Relaxed structures from a DFT study of one Co atom on free-standing graphene with a single C vacancy, at 2% biaxial tension

They can include metastable forms and reference structures, such as a clean host or a free molecule. Learned potentials proposed many of the starting structures, and made any amorphous part.

A slab (C71Co, net moment 3 μB), relaxed in r2SCAN+rVV10:
72
Lattice="15.0231 0 0 -7.5115 13.0104 0 0 0 14" pbc="T T F"
C 5.023 0 6.507
C 7.51 0.001 6.485
C 9.996 0 6.494
C 5.014 1.446 6.508
C 7.51 1.446 6.488
C 10.006 1.446 6.498
C 3.757 2.171 6.526
C 6.26 2.17 6.494
C 8.76 2.17 6.489
C 11.262 2.171 6.516
C -1.262 3.644 6.519
C 1.259 3.644 6.522
C 3.758 3.622 6.504
C 6.259 3.615 6.493
C 8.76 3.615 6.49
C 11.262 3.622 6.498
C 5.007 4.339 6.493
C 7.51 4.338 6.491
C 10.012 4.339 6.49
C -2.514 4.353 6.495
C -0.002 4.355 6.509
C 2.51 4.353 6.497
C -2.508 5.791 6.485
C -0.002 5.794 6.485
C 2.504 5.791 6.483
C 5.006 5.783 6.488
C 7.51 5.781 6.495
C 10.014 5.783 6.49
C -1.254 6.512 6.482
C 1.25 6.512 6.48
C 3.754 6.506 6.483
C 6.257 6.504 6.495
C 8.762 6.504 6.497
C 11.265 6.506 6.488
C -3.751 7.946 6.493
C 3.748 7.946 6.484
C 6.254 7.944 6.507
C 8.766 7.944 6.512
C -1.252 7.953 6.482
C 1.248 7.953 6.478
C -5 8.659 6.51
C -2.501 8.671 6.49
C -0.002 8.674 6.48
C 2.497 8.671 6.481
C 4.997 8.659 6.501
C 7.51 8.67 6.531
C -4.988 10.097 6.538
C -2.496 10.114 6.498
C -0.002 10.117 6.482
C 2.492 10.114 6.487
C 4.985 10.097 6.526
C -3.742 10.834 6.525
C -1.249 10.84 6.489
C 1.245 10.84 6.482
C 3.739 10.834 6.511
C -3.727 12.281 6.536
C -1.246 12.286 6.491
C 1.242 12.286 6.484
C 3.724 12.281 6.521
C 2.518 1.455 6.585
C 12.502 1.455 6.574
C -1.268 2.207 6.594
C 1.264 2.207 6.599
C 7.51 10.102 6.589
C -6.236 10.812 6.611
C 6.232 10.812 6.603
C -4.97 13.004 6.609
C 4.966 13.004 6.595
C -0.002 1.573 6.721
C -6.153 12.226 6.735
C 6.148 12.225 6.724
Co 15.017 0.004 7.523
